Relaxed structures: P63/mmc Ti2AlC(0001) on Pm-3m RbAu(110)

17 cells of Ti2AlC(0001) on 6 of RbAu(110), with [5-4-10] along [001]; the film is strained by +2.4% and −1.1% in the plane and −0.3% along its normal. The learned potential PET-MAD placed the film on the substrate, for up to three pairs of terminations. DFT then relaxed up to 6 Å on each side of the interface, with the rest of the substrate held and the rest of the film rigid, and the same atoms of each slab alone.

The interface (34 Al, 48 Au, 34 C, 48 Rb and 68 Ti atoms), relaxed in r2SCAN+rVV10:
232
Lattice="8.093 0 0 0 17.1679 0 0 0 48" pbc="T T F"
Rb 4.043 2.87 6.798
Rb 8.09 2.87 6.798
Rb 4.043 8.593 6.798
Rb 8.09 8.593 6.798
Rb 4.043 14.315 6.798
Rb 8.09 14.315 6.798
Au 2.016 0.012 6.98
Au 6.062 0.012 6.98
Au 2.016 5.735 6.98
Au 6.062 5.735 6.98
Au 2.016 11.458 6.98
Au 6.062 11.458 6.98
Rb 4.043 0.004 9.731
Rb 8.09 0.004 9.731
Au 2.021 2.867 9.651
Au 6.068 2.867 9.651
Rb 4.043 5.726 9.731
Rb 8.09 5.726 9.731
Au 2.021 8.589 9.651
Au 6.068 8.589 9.651
Rb 4.043 11.449 9.731
Rb 8.09 11.449 9.731
Au 2.021 14.312 9.651
Au 6.068 14.312 9.651
Au 2.023 0 12.535
Au 6.07 0 12.535
Rb 0 2.861 12.535
Rb 4.046 2.861 12.535
Au 2.023 5.723 12.535
Au 6.07 5.723 12.535
Rb 0 8.584 12.535
Rb 4.046 8.584 12.535
Au 2.023 11.445 12.535
Au 6.07 11.445 12.535
Rb 0 14.307 12.535
Rb 4.046 14.307 12.535
Rb 0 0 15.397
Rb 4.046 0 15.397
Au 2.023 2.861 15.397
Au 6.07 2.861 15.397
Rb 0 5.723 15.397
Rb 4.046 5.723 15.397
Au 2.023 8.584 15.397
Au 6.07 8.584 15.397
Rb 0 11.445 15.397
Rb 4.046 11.445 15.397
Au 2.023 14.307 15.397
Au 6.07 14.307 15.397
Au 2.023 0 18.258
Au 6.07 0 18.258
Rb 0 2.861 18.258
Rb 4.046 2.861 18.258
Au 2.023 5.723 18.258
Au 6.07 5.723 18.258
Rb 0 8.584 18.258
Rb 4.046 8.584 18.258
Au 2.023 11.445 18.258
Au 6.07 11.445 18.258
Rb 0 14.307 18.258
Rb 4.046 14.307 18.258
Rb 0 0 21.119
Rb 4.046 0 21.119
Au 2.023 2.861 21.119
Au 6.07 2.861 21.119
Rb 0 5.723 21.119
Rb 4.046 5.723 21.119
Au 2.023 8.584 21.119
Au 6.07 8.584 21.119
Rb 0 11.445 21.119
Rb 4.046 11.445 21.119
Au 2.023 14.307 21.119
Au 6.07 14.307 21.119
Rb 4.045 8.573 23.746
Au 2.001 11.445 23.814
Au 6.058 0.006 23.873
Rb 0.001 2.835 23.875
Au 2.004 5.735 23.906
Au 6.047 5.723 23.905
Au 6.096 11.429 23.891
Rb 8.09 14.348 23.86
Au 2.053 17.165 23.893
Rb 4.066 14.245 24.001
Rb 4.034 2.912 24.063
Rb 8.075 8.577 24.09
Rb 3.95 10.958 26.509
Rb 8.026 5.37 26.648
Rb 4.001 6.226 26.65
Rb 0.101 11.817 26.585
Rb 4.089 17.081 26.599
Rb -0.001 17.157 26.647
Au 2.148 2.6 27.924
Au 5.375 3.134 27.938
Au 1.097 8.47 27.911
Au 6.397 9.204 27.907
Au 3.014 13.764 27.939
Au 6.192 14.335 27.934
Ti 1.345 0.823 29.966
Ti 6.562 1.804 29.969
Ti 3.723 2.822 30.005
Ti 0.876 3.834 29.97
Ti 6.079 4.832 29.98
Ti 3.225 5.866 30.003
Ti 0.405 6.867 29.983
Ti 5.609 7.851 29.992
Ti 2.776 8.882 29.963
Ti 8.017 9.902 29.959
Ti 5.163 10.876 29.953
Ti 2.289 11.937 29.957
Ti 7.509 12.947 29.968
Ti 4.657 13.93 30.006
Ti 1.806 14.968 29.966
Ti 7.031 15.956 29.981
Ti 4.184 16.969 30.006
C 5.926 0.136 31.094
C 3.074 1.142 31.104
C 0.22 2.157 31.078
C 5.468 3.16 31.135
C 2.6 4.178 31.096
C 7.837 5.18 31.066
C 4.974 6.182 31.098
C 2.131 7.209 31.105
C 7.368 8.211 31.086
C 4.519 9.222 31.086
C 1.664 10.235 31.075
C 6.885 11.245 31.066
C 4.028 12.24 31.076
C 1.17 13.275 31.073
C 6.414 14.274 31.132
C 3.544 15.291 31.092
C 0.689 16.303 31.078
Ti 7.677 0.474 32.246
Ti 7.214 3.506 32.247
Ti 6.731 6.523 32.246
Ti 1.019 8.56 32.249
Ti 6.261 9.563 32.245
Ti 3.399 10.572 32.236
Ti 0.541 11.583 32.231
Ti 5.773 12.578 32.245
Ti 2.911 13.601 32.246
Ti 0.07 14.618 32.249
Ti 4.823 1.48 32.263
Ti 1.961 2.493 32.256
Ti 4.345 4.51 32.263
Ti 1.484 5.519 32.254
Ti 3.875 7.545 32.258
Ti 5.293 15.62 32.26
Ti 2.43 16.632 32.251
Al 1.329 0.839 34.512
Al 6.566 1.849 34.512
Al 3.71 2.858 34.512
Al 0.853 3.868 34.512
Al 6.09 4.878 34.512
Al 3.234 5.888 34.512
Al 0.377 6.898 34.512
Al 5.614 7.908 34.512
Al 2.758 8.918 34.512
Al 7.994 9.928 34.512
Al 5.138 10.938 34.512
Al 2.281 11.947 34.512
Al 7.518 12.957 34.512
Al 4.662 13.967 34.512
Al 1.805 14.977 34.512
Al 7.042 15.987 34.512
Al 4.186 16.997 34.512
Ti 7.683 0.49 36.756
Ti 4.826 1.5 36.756
Ti 1.97 2.51 36.756
Ti 7.207 3.52 36.756
Ti 4.35 4.529 36.756
Ti 1.494 5.539 36.756
Ti 6.731 6.549 36.756
Ti 3.874 7.559 36.756
Ti 1.018 8.569 36.756
Ti 6.255 9.579 36.756
Ti 3.398 10.589 36.756
Ti 0.542 11.598 36.756
Ti 5.779 12.608 36.756
Ti 2.922 13.618 36.756
Ti 0.066 14.628 36.756
Ti 5.302 15.638 36.756
Ti 2.446 16.648 36.756
C 5.938 0.15 37.898
C 3.082 1.16 37.898
C 0.226 2.17 37.898
C 5.462 3.18 37.898
C 2.606 4.19 37.898
C 7.843 5.199 37.898
C 4.986 6.209 37.898
C 2.13 7.219 37.898
C 7.367 8.229 37.898
C 4.51 9.239 37.898
C 1.654 10.249 37.898
C 6.891 11.259 37.898
C 4.034 12.269 37.898
C 1.178 13.278 37.898
C 6.415 14.288 37.898
C 3.558 15.298 37.898
C 0.702 16.308 37.898
Ti 1.338 0.821 39.053
Ti 6.574 1.831 39.053
Ti 3.718 2.841 39.053
Ti 0.862 3.85 39.053
Ti 6.098 4.86 39.053
Ti 3.242 5.87 39.053
Ti 0.386 6.88 39.053
Ti 5.622 7.89 39.053
Ti 2.766 8.9 39.053
Ti 8.002 9.91 39.053
Ti 5.146 10.92 39.053
Ti 2.29 11.929 39.053
Ti 7.526 12.939 39.053
Ti 4.67 13.949 39.053
Ti 1.814 14.959 39.053
Ti 7.05 15.969 39.053
Ti 4.194 16.979 39.053
Al 7.701 0.466 41.279
Al 4.845 1.476 41.279
Al 1.988 2.486 41.279
Al 7.225 3.496 41.279
Al 4.369 4.506 41.279
Al 1.512 5.516 41.279
Al 6.749 6.525 41.279
Al 3.893 7.535 41.279
Al 1.036 8.545 41.279
Al 6.273 9.555 41.279
Al 3.417 10.565 41.279
Al 0.56 11.575 41.279
Al 5.797 12.585 41.279
Al 2.941 13.595 41.279
Al 0.084 14.605 41.279
Al 5.321 15.614 41.279
Al 2.465 16.624 41.279

The strained slab of P63/mmc Ti2AlC(0001) alone (34 Al, 34 C and 68 Ti atoms), relaxed in r2SCAN+rVV10:
136
Lattice="8.093 0 0 0 17.1679 0 0 0 25.6" pbc="T T F"
Ti 1.328 0.785 7.141
Ti 6.565 1.795 7.141
Ti 3.709 2.804 7.141
Ti 0.852 3.814 7.141
Ti 6.089 4.824 7.141
Ti 3.232 5.834 7.141
Ti 0.376 6.844 7.141
Ti 5.613 7.854 7.141
Ti 2.756 8.864 7.141
Ti 7.993 9.874 7.141
Ti 5.137 10.884 7.141
Ti 2.28 11.893 7.141
Ti 7.517 12.903 7.141
Ti 4.661 13.913 7.141
Ti 1.804 14.923 7.141
Ti 7.041 15.933 7.141
Ti 4.185 16.943 7.141
C 5.928 0.115 8.255
C 3.072 1.125 8.255
C 0.215 2.135 8.255
C 5.452 3.145 8.255
C 2.596 4.155 8.255
C 7.832 5.165 8.255
C 4.976 6.175 8.255
C 2.12 7.184 8.255
C 7.356 8.194 8.255
C 4.5 9.204 8.255
C 1.644 10.214 8.255
C 6.88 11.224 8.255
C 4.024 12.234 8.255
C 1.167 13.244 8.255
C 6.404 14.254 8.255
C 3.548 15.264 8.255
C 0.692 16.273 8.255
Ti 7.672 0.454 9.423
Ti 4.816 1.464 9.423
Ti 1.959 2.474 9.423
Ti 7.196 3.483 9.423
Ti 4.34 4.493 9.423
Ti 1.483 5.503 9.423
Ti 6.72 6.513 9.423
Ti 3.864 7.523 9.423
Ti 1.007 8.533 9.423
Ti 6.244 9.543 9.423
Ti 3.388 10.553 9.423
Ti 0.531 11.562 9.423
Ti 5.768 12.572 9.423
Ti 2.912 13.582 9.423
Ti 0.055 14.592 9.423
Ti 5.292 15.602 9.423
Ti 2.436 16.612 9.423
Al 1.322 0.819 11.684
Al 6.559 1.829 11.684
Al 3.702 2.838 11.684
Al 0.846 3.848 11.684
Al 6.082 4.858 11.684
Al 3.226 5.868 11.684
Al 0.37 6.878 11.684
Al 5.606 7.888 11.684
Al 2.75 8.898 11.684
Al 7.987 9.908 11.684
Al 5.13 10.918 11.684
Al 2.274 11.927 11.684
Al 7.511 12.937 11.684
Al 4.654 13.947 11.684
Al 1.798 14.957 11.684
Al 7.035 15.967 11.684
Al 4.178 16.977 11.684
Ti 7.675 0.47 13.928
Ti 4.819 1.48 13.928
Ti 1.962 2.49 13.928
Ti 7.199 3.5 13.928
Ti 4.343 4.509 13.928
Ti 1.486 5.519 13.928
Ti 6.723 6.529 13.928
Ti 3.867 7.539 13.928
Ti 1.01 8.549 13.928
Ti 6.247 9.559 13.928
Ti 3.391 10.569 13.928
Ti 0.534 11.579 13.928
Ti 5.771 12.588 13.928
Ti 2.915 13.598 13.928
Ti 0.058 14.608 13.928
Ti 5.295 15.618 13.928
Ti 2.439 16.628 13.928
C 5.931 0.13 15.069
C 3.075 1.14 15.069
C 0.218 2.15 15.069
C 5.455 3.16 15.069
C 2.599 4.17 15.069
C 7.835 5.18 15.069
C 4.979 6.189 15.069
C 2.122 7.199 15.069
C 7.359 8.209 15.069
C 4.503 9.219 15.069
C 1.646 10.229 15.069
C 6.883 11.239 15.069
C 4.027 12.249 15.069
C 1.17 13.258 15.069
C 6.407 14.268 15.069
C 3.551 15.278 15.069
C 0.694 16.288 15.069
Ti 1.33 0.801 16.225
Ti 6.567 1.811 16.225
Ti 3.71 2.821 16.225
Ti 0.854 3.83 16.225
Ti 6.091 4.84 16.225
Ti 3.234 5.85 16.225
Ti 0.378 6.86 16.225
Ti 5.615 7.87 16.225
Ti 2.758 8.88 16.225
Ti 7.995 9.89 16.225
Ti 5.139 10.899 16.225
Ti 2.282 11.909 16.225
Ti 7.519 12.919 16.225
Ti 4.662 13.929 16.225
Ti 1.806 14.939 16.225
Ti 7.043 15.949 16.225
Ti 4.186 16.959 16.225
Al 7.694 0.446 18.451
Al 4.837 1.456 18.451
Al 1.981 2.466 18.451
Al 7.218 3.476 18.451
Al 4.361 4.486 18.451
Al 1.505 5.496 18.451
Al 6.742 6.505 18.451
Al 3.885 7.515 18.451
Al 1.029 8.525 18.451
Al 6.266 9.535 18.451
Al 3.409 10.545 18.451
Al 0.553 11.555 18.451
Al 5.79 12.565 18.451
Al 2.933 13.575 18.451
Al 0.077 14.585 18.451
Al 5.313 15.594 18.451
Al 2.457 16.604 18.451

The interface (34 Al, 48 Au, 34 C, 48 Rb and 68 Ti atoms), relaxed in r2SCAN+rVV10:
232
Lattice="8.093 0 0 0 17.1679 0 0 0 48" pbc="T T F"
Rb 4.043 2.87 6.84
Rb 8.09 2.87 6.84
Rb 4.043 8.593 6.84
Rb 8.09 8.593 6.84
Rb 4.043 14.315 6.84
Rb 8.09 14.315 6.84
Au 2.016 0.012 7.021
Au 6.062 0.012 7.021
Au 2.016 5.735 7.021
Au 6.062 5.735 7.021
Au 2.016 11.458 7.021
Au 6.062 11.458 7.021
Au 2.021 2.867 9.693
Au 6.068 2.867 9.693
Au 2.021 8.589 9.693
Au 6.068 8.589 9.693
Au 2.021 14.312 9.693
Au 6.068 14.312 9.693
Rb 4.043 0.004 9.772
Rb 8.09 0.004 9.772
Rb 4.043 5.726 9.772
Rb 8.09 5.726 9.772
Rb 4.043 11.449 9.772
Rb 8.09 11.449 9.772
Au 2.023 0 12.577
Au 6.07 0 12.577
Rb 0 2.861 12.577
Rb 4.046 2.861 12.577
Au 2.023 5.723 12.577
Au 6.07 5.723 12.577
Rb 0 8.584 12.577
Rb 4.046 8.584 12.577
Au 2.023 11.445 12.577
Au 6.07 11.445 12.577
Rb 0 14.307 12.577
Rb 4.046 14.307 12.577
Rb 0 0 15.438
Rb 4.046 0 15.438
Au 2.023 2.861 15.438
Au 6.07 2.861 15.438
Rb 0 5.723 15.438
Rb 4.046 5.723 15.438
Au 2.023 8.584 15.438
Au 6.07 8.584 15.438
Rb 0 11.445 15.438
Rb 4.046 11.445 15.438
Au 2.023 14.307 15.438
Au 6.07 14.307 15.438
Au 2.023 0 18.299
Au 6.07 0 18.299
Rb 0 2.861 18.299
Rb 4.046 2.861 18.299
Au 2.023 5.723 18.299
Au 6.07 5.723 18.299
Rb 0 8.584 18.299
Rb 4.046 8.584 18.299
Au 2.023 11.445 18.299
Au 6.07 11.445 18.299
Rb 0 14.307 18.299
Rb 4.046 14.307 18.299
Rb 0 0 21.161
Rb 4.046 0 21.161
Au 2.023 2.861 21.161
Au 6.07 2.861 21.161
Rb 0 5.723 21.161
Rb 4.046 5.723 21.161
Au 2.023 8.584 21.161
Au 6.07 8.584 21.161
Rb 0 11.445 21.161
Rb 4.046 11.445 21.161
Au 2.023 14.307 21.161
Au 6.07 14.307 21.161
Au 2.009 0.001 23.93
Rb 4.042 2.852 23.904
Au 6.085 5.739 23.944
Au 1.953 11.399 23.89
Au 6.082 11.42 23.913
Rb 0 14.314 23.901
Au 6.076 17.161 23.914
Au 1.997 5.762 23.952
Rb 4.05 8.546 23.967
Rb 8.063 8.6 23.958
Rb 4.035 14.329 24.146
Rb 8.086 2.83 24.202
Rb 3.941 11.291 26.563
Rb 4.059 0.318 26.676
Rb 4.051 5.389 26.666
Rb 8.04 11.781 26.698
Rb 8.062 16.777 26.704
Rb 8.086 5.835 26.75
Au 1.414 2.848 27.919
Au 6.517 2.821 27.942
Au 2.582 14.478 27.898
Au 5.394 14.053 27.984
Au 5.731 8.672 28.585
Au 2.467 9.245 28.998
Al 7.918 9.363 29.622
Al 2.424 4.653 29.775
Al 4.215 7.044 29.797
Al 1.477 7.065 29.81
Al 4.528 10.517 29.849
Al 5.684 1.132 29.915
Al 2.845 1.928 29.875
Al 5.236 4.057 29.882
Al 6.89 6.722 29.877
Al 1.446 11.521 29.899
Al 6.612 12.519 29.867
Al 3.753 13.253 29.923
Al 0.918 14.288 29.856
Al 6.263 15.443 29.907
Al 3.226 16.218 29.909
Al 0.505 0.141 30.017
Al 8.026 2.921 29.98
Ti 2.522 9.87 32.046
Ti 3.463 3.726 32.147
Ti 0.599 4.793 32.061
Ti 5.785 5.767 32.134
Ti 0.113 7.816 32.123
Ti 5.384 8.797 32.055
Ti 7.765 10.903 32.072
Ti 4.925 11.911 32.119
Ti 2.059 12.924 32.145
Ti 7.292 13.931 32.148
Ti 4.447 14.906 32.128
Ti 3.95 0.73 32.153
Ti 1.103 1.756 32.174
Ti 6.309 2.753 32.154
Ti 2.948 6.752 32.155
Ti 1.573 15.901 32.165
Ti 6.812 16.932 32.176
C 3.622 8.497 33.196
C 0.779 9.52 33.213
C 6.015 10.509 33.218
C 3.16 11.525 33.246
C 2.209 0.409 33.319
C 7.443 1.43 33.321
C 4.573 2.416 33.312
C 1.706 3.45 33.28
C 6.951 4.452 33.258
C 4.073 5.436 33.288
C 1.215 6.461 33.275
C 6.462 7.476 33.26
C 0.304 12.547 33.269
C 5.55 13.562 33.298
C 2.7 14.566 33.311
C 7.922 15.578 33.32
C 5.063 16.573 33.309
Ti 5.691 1.085 34.446
Ti 2.829 2.098 34.441
Ti 8.064 3.124 34.425
Ti 5.206 4.111 34.428
Ti 2.333 5.115 34.419
Ti 7.572 6.13 34.396
Ti 4.721 7.154 34.392
Ti 1.879 8.175 34.374
Ti 7.117 9.176 34.371
Ti 4.269 10.163 34.361
Ti 1.415 11.181 34.385
Ti 6.653 12.186 34.405
Ti 3.801 13.197 34.422
Ti 0.938 14.212 34.436
Ti 6.173 15.224 34.444
Ti 3.321 16.23 34.444
Ti 0.462 0.079 34.45
Al 3.952 0.721 36.691
Al 1.096 1.731 36.691
Al 6.332 2.741 36.691
Al 3.476 3.751 36.691
Al 0.62 4.761 36.691
Al 5.856 5.771 36.691
Al 3 6.78 36.691
Al 0.143 7.79 36.691
Al 5.38 8.8 36.691
Al 2.524 9.81 36.691
Al 7.76 10.82 36.691
Al 4.904 11.83 36.691
Al 2.048 12.84 36.691
Al 7.284 13.85 36.691
Al 4.428 14.86 36.691
Al 1.572 15.869 36.691
Al 6.808 16.879 36.691
Ti 0.457 0.059 38.945
Ti 5.694 1.069 38.945
Ti 2.837 2.079 38.945
Ti 8.074 3.089 38.945
Ti 5.218 4.098 38.945
Ti 2.361 5.108 38.945
Ti 7.598 6.118 38.945
Ti 4.742 7.128 38.945
Ti 1.885 8.138 38.945
Ti 7.122 9.148 38.945
Ti 4.266 10.158 38.945
Ti 1.409 11.168 38.945
Ti 6.646 12.177 38.945
Ti 3.789 13.187 38.945
Ti 0.933 14.197 38.945
Ti 6.17 15.207 38.945
Ti 3.313 16.217 38.945
C 2.2 0.399 40.089
C 7.437 1.409 40.089
C 4.581 2.419 40.089
C 1.724 3.429 40.089
C 6.961 4.439 40.089
C 4.105 5.449 40.089
C 1.248 6.458 40.089
C 6.485 7.468 40.089
C 3.629 8.478 40.089
C 0.772 9.488 40.089
C 6.009 10.498 40.089
C 3.153 11.508 40.089
C 0.296 12.518 40.089
C 5.533 13.527 40.089
C 2.676 14.537 40.089
C 7.913 15.547 40.089
C 5.057 16.557 40.089
Ti 3.944 0.737 41.229
Ti 1.088 1.747 41.229
Ti 6.325 2.757 41.229
Ti 3.468 3.767 41.229
Ti 0.612 4.776 41.229
Ti 5.848 5.786 41.229
Ti 2.992 6.796 41.229
Ti 0.136 7.806 41.229
Ti 5.372 8.816 41.229
Ti 2.516 9.826 41.229
Ti 7.753 10.836 41.229
Ti 4.896 11.846 41.229
Ti 2.04 12.855 41.229
Ti 7.277 13.865 41.229
Ti 4.42 14.875 41.229
Ti 1.564 15.885 41.229
Ti 6.801 16.895 41.229

The strained slab of P63/mmc Ti2AlC(0001) alone (34 Al, 34 C and 68 Ti atoms), relaxed in r2SCAN+rVV10:
136
Lattice="8.093 0 0 0 17.1679 0 0 0 25.6" pbc="T T F"
Al 0.436 0.105 7.137
Al 5.673 1.115 7.137
Al 2.816 2.125 7.137
Al 8.053 3.135 7.137
Al 5.197 4.145 7.137
Al 2.341 5.155 7.137
Al 7.577 6.165 7.137
Al 4.721 7.174 7.138
Al 1.865 8.185 7.137
Al 7.101 9.194 7.137
Al 4.245 10.204 7.137
Al 1.388 11.214 7.138
Al 6.625 12.224 7.137
Al 3.769 13.234 7.137
Al 0.912 14.244 7.137
Al 6.149 15.254 7.137
Al 3.292 16.263 7.137
Ti 3.932 0.764 9.353
Ti 1.076 1.774 9.353
Ti 6.312 2.784 9.353
Ti 3.456 3.794 9.353
Ti 0.6 4.803 9.353
Ti 5.836 5.813 9.353
Ti 2.98 6.823 9.353
Ti 0.123 7.833 9.353
Ti 5.36 8.843 9.353
Ti 2.504 9.853 9.353
Ti 7.74 10.863 9.353
Ti 4.884 11.873 9.353
Ti 2.028 12.883 9.353
Ti 7.264 13.892 9.353
Ti 4.408 14.902 9.353
Ti 1.552 15.912 9.353
Ti 6.788 16.922 9.353
C 2.186 0.425 10.511
C 7.422 1.435 10.511
C 4.566 2.445 10.511
C 1.71 3.455 10.511
C 6.946 4.465 10.511
C 4.09 5.474 10.511
C 1.234 6.484 10.511
C 6.47 7.494 10.511
C 3.614 8.504 10.511
C 0.758 9.514 10.511
C 5.994 10.524 10.511
C 3.138 11.534 10.511
C 0.281 12.544 10.511
C 5.518 13.554 10.511
C 2.662 14.563 10.511
C 7.899 15.573 10.511
C 5.042 16.583 10.511
Ti 0.44 0.085 11.641
Ti 5.677 1.094 11.641
Ti 2.82 2.104 11.641
Ti 8.057 3.114 11.641
Ti 5.201 4.124 11.641
Ti 2.344 5.134 11.641
Ti 7.581 6.144 11.641
Ti 4.725 7.154 11.641
Ti 1.868 8.164 11.641
Ti 7.105 9.173 11.641
Ti 4.249 10.183 11.641
Ti 1.392 11.193 11.641
Ti 6.629 12.203 11.641
Ti 3.772 13.213 11.641
Ti 0.916 14.223 11.641
Ti 6.153 15.233 11.641
Ti 3.296 16.242 11.641
Al 3.936 0.737 13.916
Al 1.08 1.747 13.916
Al 6.316 2.757 13.916
Al 3.46 3.767 13.916
Al 0.604 4.777 13.916
Al 5.84 5.787 13.916
Al 2.984 6.796 13.916
Al 0.128 7.806 13.916
Al 5.364 8.816 13.916
Al 2.508 9.826 13.916
Al 7.744 10.836 13.916
Al 4.888 11.846 13.916
Al 2.032 12.856 13.916
Al 7.268 13.866 13.916
Al 4.412 14.875 13.916
Al 1.556 15.885 13.916
Al 6.792 16.895 13.916
Ti 0.441 0.075 16.17
Ti 5.678 1.085 16.17
Ti 2.821 2.095 16.17
Ti 8.058 3.104 16.17
Ti 5.202 4.114 16.17
Ti 2.345 5.124 16.17
Ti 7.582 6.134 16.17
Ti 4.726 7.144 16.17
Ti 1.869 8.154 16.17
Ti 7.106 9.164 16.17
Ti 4.25 10.174 16.17
Ti 1.393 11.183 16.17
Ti 6.63 12.193 16.17
Ti 3.773 13.203 16.17
Ti 0.917 14.213 16.17
Ti 6.154 15.223 16.17
Ti 3.297 16.233 16.17
C 2.184 0.415 17.313
C 7.421 1.425 17.313
C 4.565 2.435 17.313
C 1.708 3.445 17.313
C 6.945 4.455 17.313
C 4.089 5.464 17.313
C 1.232 6.474 17.313
C 6.469 7.484 17.313
C 3.613 8.494 17.313
C 0.756 9.504 17.313
C 5.993 10.514 17.313
C 3.137 11.524 17.313
C 0.28 12.534 17.313
C 5.517 13.543 17.313
C 2.66 14.553 17.313
C 7.897 15.563 17.313
C 5.041 16.573 17.313
Ti 3.928 0.753 18.453
Ti 1.072 1.763 18.453
Ti 6.309 2.773 18.453
Ti 3.452 3.783 18.453
Ti 0.596 4.792 18.453
Ti 5.832 5.802 18.453
Ti 2.976 6.812 18.453
Ti 0.12 7.822 18.453
Ti 5.356 8.832 18.453
Ti 2.5 9.842 18.453
Ti 7.737 10.852 18.453
Ti 4.88 11.861 18.453
Ti 2.024 12.871 18.453
Ti 7.261 13.881 18.453
Ti 4.404 14.891 18.453
Ti 1.548 15.901 18.453
Ti 6.785 16.911 18.453
